Relaxed structures from a DFT study of the reaction AsCl3(g) → AsCl2* + Cl* (dissociative adsorption) at the two atoms of one dimer (bare Si and bare Si) on otherwise H-covered Si(001)-2×1

They can include metastable forms and reference structures, such as a clean host or a free molecule. Learned potentials proposed many of the starting structures, and made any amorphous part.

A slab (AsCl3H46Si112), relaxed in r2SCAN+rVV10 with the first 64 atoms held:
162
Lattice="15.3748 0 0 0 15.3748 0 0 0 27.5" pbc="T T F"
H 1.922 0.789 6
H 5.766 0.789 6
H 9.609 0.789 6
H 13.453 0.789 6
H 1.922 3.055 6
H 5.766 3.055 6
H 9.609 3.055 6
H 13.453 3.055 6
H 1.922 4.633 6
H 5.766 4.633 6
H 9.609 4.633 6
H 13.453 4.633 6
H 1.922 6.899 6
H 5.766 6.899 6
H 9.609 6.899 6
H 13.453 6.899 6
H 1.922 8.476 6
H 5.766 8.476 6
H 9.609 8.476 6
H 13.453 8.476 6
H 1.922 10.742 6
H 5.766 10.742 6
H 9.609 10.742 6
H 13.453 10.742 6
H 1.922 12.32 6
H 5.766 12.32 6
H 9.609 12.32 6
H 13.453 12.32 6
H 1.922 14.586 6
H 5.766 14.586 6
H 9.609 14.586 6
H 13.453 14.586 6
Si 1.922 1.922 6.968
Si 5.766 1.922 6.968
Si 9.609 1.922 6.968
Si 13.453 1.922 6.968
Si 1.922 5.766 6.968
Si 5.766 5.766 6.968
Si 9.609 5.766 6.968
Si 13.453 5.766 6.968
Si 1.922 9.609 6.968
Si 5.766 9.609 6.968
Si 9.609 9.609 6.968
Si 13.453 9.609 6.968
Si 1.922 13.453 6.968
Si 5.766 13.453 6.968
Si 9.609 13.453 6.968
Si 13.453 13.453 6.968
Si 0 1.922 8.327
Si 3.844 1.922 8.327
Si 7.687 1.922 8.327
Si 11.531 1.922 8.327
Si 0 5.766 8.327
Si 3.844 5.766 8.327
Si 7.687 5.766 8.327
Si 11.531 5.766 8.327
Si 0 9.609 8.327
Si 3.844 9.609 8.327
Si 7.687 9.609 8.327
Si 11.531 9.609 8.327
Si 0 13.453 8.327
Si 3.844 13.453 8.327
Si 7.687 13.453 8.327
Si 11.531 13.453 8.327
Si 3.873 0 9.683
Si 7.653 0 9.685
Si 11.562 0 9.686
Si 15.34 0 9.687
Si 3.879 3.844 9.685
Si 7.653 3.844 9.684
Si 11.57 3.842 9.678
Si 15.346 3.843 9.683
Si 3.876 7.687 9.685
Si 7.649 7.687 9.686
Si 11.557 7.686 9.687
Si 15.343 7.687 9.686
Si 3.879 11.53 9.685
Si 7.653 11.531 9.683
Si 11.573 11.534 9.676
Si 15.347 11.532 9.683
Si 9.617 3.834 10.945
Si 9.619 11.546 10.939
Si 1.92 0 10.96
Si 9.607 0 10.96
Si 1.924 3.843 10.96
Si 1.922 7.687 10.962
Si 9.602 7.686 10.966
Si 1.925 11.531 10.96
Si 5.761 0 11.124
Si 13.449 -0.001 11.131
Si 5.766 3.846 11.132
Si 13.456 3.837 11.122
Si 5.761 7.686 11.132
Si 13.448 7.687 11.124
Si 5.766 11.529 11.13
Si 13.457 11.538 11.122
Si 1.921 1.922 12.276
Si 9.605 1.923 12.273
Si 1.923 5.764 12.277
Si 9.576 5.753 12.276
Si 1.926 9.61 12.277
Si 9.59 9.627 12.26
Si 1.92 13.453 12.276
Si 9.605 13.453 12.273
Si 5.76 1.92 12.527
Si 13.451 1.922 12.534
Si 5.763 5.766 12.54
Si 13.465 5.761 12.519
Si 5.764 9.607 12.535
Si 13.468 9.614 12.519
Si 5.759 13.454 12.525
Si 13.451 13.451 12.536
Si 0.109 1.922 13.771
Si 3.731 1.923 13.772
Si 7.79 1.923 13.763
Si 11.414 1.92 13.77
Si 11.436 5.705 13.761
Si 0.112 5.762 13.772
Si 3.731 5.765 13.776
Si 7.787 5.789 13.795
Si 0.114 9.614 13.772
Si 3.734 9.609 13.778
Si 7.801 9.584 13.767
Si 11.438 9.669 13.758
Si 0.11 13.452 13.772
Si 3.731 13.451 13.77
Si 7.788 13.451 13.763
Si 11.413 13.452 13.772
Si 10.506 7.688 14.533
Si 0.718 0 14.991
Si 3.126 -0.001 14.99
Si 8.394 -0.001 14.984
Si 10.802 -0.001 14.99
Si 0.719 3.841 14.994
Si 3.128 3.843 14.998
Si 8.366 3.844 14.998
Si 10.771 3.821 15.007
Si 0.707 7.688 14.989
Si 3.114 7.685 14.99
Si 0.722 11.533 14.996
Si 3.131 11.532 15
Si 8.365 11.524 14.988
Si 10.77 11.55 15.009
Si 8.277 7.694 15.11
H 0.18 0 16.383
H 3.662 -0.001 16.383
H 7.857 -0.001 16.376
H 11.339 0.001 16.383
H 0.176 3.843 16.384
H 3.663 3.841 16.39
H 7.848 3.815 16.396
H 11.33 3.849 16.389
H 0.169 7.687 16.38
H 3.622 7.682 16.391
H 0.178 11.53 16.386
H 3.67 11.536 16.39
H 7.831 11.536 16.383
H 11.325 11.522 16.393
As 6.397 8.47 17.287
Cl 6.107 6.339 17.73
Cl 8.103 8.922 18.575
Cl 4.818 9.274 18.682

A slab (AsCl3H46Si112), relaxed in r2SCAN+rVV10 with the first 64 atoms held:
162
Lattice="15.3748 0 0 0 15.3748 0 0 0 27.5" pbc="T T F"
H 1.922 0.789 6
H 5.766 0.789 6
H 9.609 0.789 6
H 13.453 0.789 6
H 1.922 3.055 6
H 5.766 3.055 6
H 9.609 3.055 6
H 13.453 3.055 6
H 1.922 4.633 6
H 5.766 4.633 6
H 9.609 4.633 6
H 13.453 4.633 6
H 1.922 6.899 6
H 5.766 6.899 6
H 9.609 6.899 6
H 13.453 6.899 6
H 1.922 8.476 6
H 5.766 8.476 6
H 9.609 8.476 6
H 13.453 8.476 6
H 1.922 10.742 6
H 5.766 10.742 6
H 9.609 10.742 6
H 13.453 10.742 6
H 1.922 12.32 6
H 5.766 12.32 6
H 9.609 12.32 6
H 13.453 12.32 6
H 1.922 14.586 6
H 5.766 14.586 6
H 9.609 14.586 6
H 13.453 14.586 6
Si 1.922 1.922 6.968
Si 5.766 1.922 6.968
Si 9.609 1.922 6.968
Si 13.453 1.922 6.968
Si 1.922 5.766 6.968
Si 5.766 5.766 6.968
Si 9.609 5.766 6.968
Si 13.453 5.766 6.968
Si 1.922 9.609 6.968
Si 5.766 9.609 6.968
Si 9.609 9.609 6.968
Si 13.453 9.609 6.968
Si 1.922 13.453 6.968
Si 5.766 13.453 6.968
Si 9.609 13.453 6.968
Si 13.453 13.453 6.968
Si 0 1.922 8.327
Si 3.844 1.922 8.327
Si 7.687 1.922 8.327
Si 11.531 1.922 8.327
Si 0 5.766 8.327
Si 3.844 5.766 8.327
Si 7.687 5.766 8.327
Si 11.531 5.766 8.327
Si 0 9.609 8.327
Si 3.844 9.609 8.327
Si 7.687 9.609 8.327
Si 11.531 9.609 8.327
Si 0 13.453 8.327
Si 3.844 13.453 8.327
Si 7.687 13.453 8.327
Si 11.531 13.453 8.327
Si 3.873 0 9.683
Si 7.652 0 9.685
Si 11.562 0 9.686
Si 15.34 0 9.687
Si 3.879 3.844 9.685
Si 7.653 3.844 9.683
Si 11.573 3.841 9.676
Si 15.347 3.843 9.684
Si 3.876 7.688 9.685
Si 7.649 7.687 9.686
Si 11.557 7.688 9.687
Si 15.343 7.687 9.686
Si 3.879 11.53 9.685
Si 7.653 11.531 9.684
Si 11.57 11.533 9.678
Si 15.346 11.532 9.683
Si 9.619 3.828 10.939
Si 9.617 11.541 10.945
Si 1.92 0 10.96
Si 9.607 -0.001 10.96
Si 1.925 3.844 10.96
Si 1.922 7.688 10.962
Si 9.602 7.689 10.966
Si 1.924 11.532 10.959
Si 5.761 0 11.124
Si 13.449 0.001 11.131
Si 5.766 3.846 11.13
Si 13.457 3.837 11.122
Si 5.761 7.689 11.132
Si 13.448 7.687 11.125
Si 5.766 11.529 11.132
Si 13.456 11.538 11.122
Si 1.92 1.922 12.276
Si 9.605 1.921 12.273
Si 9.589 5.748 12.26
Si 1.926 5.765 12.278
Si 1.923 9.611 12.276
Si 9.575 9.622 12.275
Si 1.921 13.453 12.276
Si 9.604 13.452 12.273
Si 5.759 1.92 12.525
Si 13.451 1.923 12.536
Si 5.764 5.768 12.535
Si 13.468 5.761 12.52
Si 5.763 9.609 12.54
Si 13.465 9.613 12.52
Si 5.76 13.454 12.527
Si 13.451 13.453 12.534
Si 0.11 1.923 13.773
Si 3.731 1.924 13.77
Si 7.788 1.923 13.762
Si 11.413 1.922 13.772
Si 11.437 5.705 13.759
Si 0.114 5.761 13.773
Si 3.734 5.766 13.778
Si 7.801 5.79 13.768
Si 0.112 9.613 13.772
Si 3.731 9.61 13.775
Si 7.787 9.586 13.795
Si 11.435 9.669 13.761
Si 0.109 13.453 13.771
Si 3.731 13.452 13.771
Si 7.79 13.452 13.763
Si 11.414 13.455 13.77
Si 10.505 7.687 14.533
Si 0.718 0 14.991
Si 3.126 0.001 14.99
Si 8.394 0.001 14.983
Si 10.802 0 14.99
Si 0.723 3.842 14.997
Si 3.132 3.843 15
Si 8.364 3.85 14.988
Si 10.769 3.824 15.009
Si 0.708 7.687 14.989
Si 3.114 7.691 14.99
Si 0.719 11.534 14.994
Si 3.128 11.531 14.997
Si 8.365 11.53 14.999
Si 10.771 11.554 15.007
Si 8.276 7.68 15.11
H 0.18 -0.001 16.384
H 3.662 0.001 16.383
H 7.856 0.001 16.375
H 11.338 0 16.383
H 0.18 3.844 16.387
H 3.671 3.839 16.39
H 7.829 3.834 16.382
H 11.324 3.852 16.393
H 0.171 7.687 16.381
H 3.624 7.697 16.39
H 0.177 11.531 16.384
H 3.663 11.534 16.39
H 11.33 11.527 16.389
H 7.847 11.559 16.396
As 6.387 6.89 17.28
Cl 6.116 9.015 17.753
Cl 8.094 6.405 18.556
Cl 4.806 6.079 18.667

A slab (AsCl3H46Si112), relaxed in r2SCAN+rVV10 with the first 64 atoms held:
162
Lattice="15.3748 0 0 0 15.3748 0 0 0 27.5" pbc="T T F"
H 1.922 0.789 6
H 5.766 0.789 6
H 9.609 0.789 6
H 13.453 0.789 6
H 1.922 3.055 6
H 5.766 3.055 6
H 9.609 3.055 6
H 13.453 3.055 6
H 1.922 4.633 6
H 5.766 4.633 6
H 9.609 4.633 6
H 13.453 4.633 6
H 1.922 6.899 6
H 5.766 6.899 6
H 9.609 6.899 6
H 13.453 6.899 6
H 1.922 8.476 6
H 5.766 8.476 6
H 9.609 8.476 6
H 13.453 8.476 6
H 1.922 10.742 6
H 5.766 10.742 6
H 9.609 10.742 6
H 13.453 10.742 6
H 1.922 12.32 6
H 5.766 12.32 6
H 9.609 12.32 6
H 13.453 12.32 6
H 1.922 14.586 6
H 5.766 14.586 6
H 9.609 14.586 6
H 13.453 14.586 6
Si 1.922 1.922 6.968
Si 5.766 1.922 6.968
Si 9.609 1.922 6.968
Si 13.453 1.922 6.968
Si 1.922 5.766 6.968
Si 5.766 5.766 6.968
Si 9.609 5.766 6.968
Si 13.453 5.766 6.968
Si 1.922 9.609 6.968
Si 5.766 9.609 6.968
Si 9.609 9.609 6.968
Si 13.453 9.609 6.968
Si 1.922 13.453 6.968
Si 5.766 13.453 6.968
Si 9.609 13.453 6.968
Si 13.453 13.453 6.968
Si 0 1.922 8.327
Si 3.844 1.922 8.327
Si 7.687 1.922 8.327
Si 11.531 1.922 8.327
Si 0 5.766 8.327
Si 3.844 5.766 8.327
Si 7.687 5.766 8.327
Si 11.531 5.766 8.327
Si 0 9.609 8.327
Si 3.844 9.609 8.327
Si 7.687 9.609 8.327
Si 11.531 9.609 8.327
Si 0 13.453 8.327
Si 3.844 13.453 8.327
Si 7.687 13.453 8.327
Si 11.531 13.453 8.327
Si 3.874 0 9.683
Si 7.652 0 9.684
Si 11.563 0 9.685
Si 15.34 0 9.686
Si 3.879 3.844 9.685
Si 7.654 3.844 9.683
Si 11.573 3.841 9.677
Si 15.347 3.843 9.684
Si 3.876 7.687 9.685
Si 7.65 7.687 9.687
Si 11.556 7.688 9.689
Si 15.341 7.687 9.686
Si 3.879 11.531 9.685
Si 7.654 11.53 9.683
Si 11.571 11.533 9.678
Si 15.346 11.532 9.683
Si 9.619 3.831 10.942
Si 9.618 11.541 10.944
Si 1.92 0 10.96
Si 9.607 -0.001 10.957
Si 1.924 3.843 10.96
Si 1.921 7.687 10.96
Si 9.601 7.687 10.971
Si 1.924 11.531 10.96
Si 5.761 0 11.123
Si 13.45 0 11.13
Si 5.766 3.846 11.129
Si 13.457 3.838 11.123
Si 5.761 7.688 11.132
Si 13.447 7.687 11.126
Si 5.766 11.53 11.13
Si 13.457 11.537 11.123
Si 1.92 1.922 12.276
Si 9.605 1.921 12.27
Si 9.584 5.747 12.271
Si 1.922 5.765 12.276
Si 1.921 9.609 12.275
Si 9.577 9.623 12.276
Si 1.92 13.453 12.276
Si 9.604 13.454 12.27
Si 5.76 1.92 12.524
Si 13.451 1.923 12.534
Si 5.766 5.766 12.535
Si 13.465 5.761 12.524
Si 5.763 9.61 12.536
Si 13.465 9.613 12.522
Si 5.761 13.455 12.525
Si 13.451 13.453 12.533
Si 0.109 1.922 13.771
Si 3.732 1.922 13.77
Si 7.79 1.923 13.759
Si 11.413 1.922 13.767
Si 11.437 5.703 13.768
Si 0.114 5.763 13.774
Si 3.733 5.766 13.771
Si 7.794 5.786 13.782
Si 0.113 9.611 13.774
Si 3.731 9.609 13.772
Si 7.786 9.593 13.79
Si 11.436 9.672 13.764
Si 0.109 13.453 13.771
Si 3.732 13.453 13.77
Si 7.79 13.455 13.762
Si 11.413 13.456 13.767
Si 10.505 7.689 14.528
Si 0.717 0 14.991
Si 3.126 0 14.99
Si 8.395 0.003 14.982
Si 10.803 0.002 14.988
Si 0.72 3.841 14.995
Si 3.129 3.844 14.993
Si 8.366 3.841 14.995
Si 10.772 3.818 15.015
Si 0.715 7.687 14.993
Si 3.124 7.687 14.992
Si 0.719 11.534 14.993
Si 3.127 11.532 14.993
Si 8.365 11.535 14.997
Si 10.771 11.558 15.008
Si 8.279 7.691 15.105
H 0.18 0 16.383
H 3.662 0 16.383
H 7.857 0.002 16.373
H 11.341 0.001 16.38
H 0.18 3.843 16.386
H 3.669 3.846 16.384
H 7.825 3.804 16.385
H 11.344 3.825 16.39
H 0.175 7.687 16.384
H 3.662 7.686 16.385
H 0.179 11.531 16.385
H 3.665 11.531 16.385
H 11.334 11.543 16.388
H 7.838 11.561 16.391
As 7.49 6.836 17.835
Cl 9.52 6.009 18.075
Cl 7.826 8.885 18.524
Cl 6.652 6.029 19.768
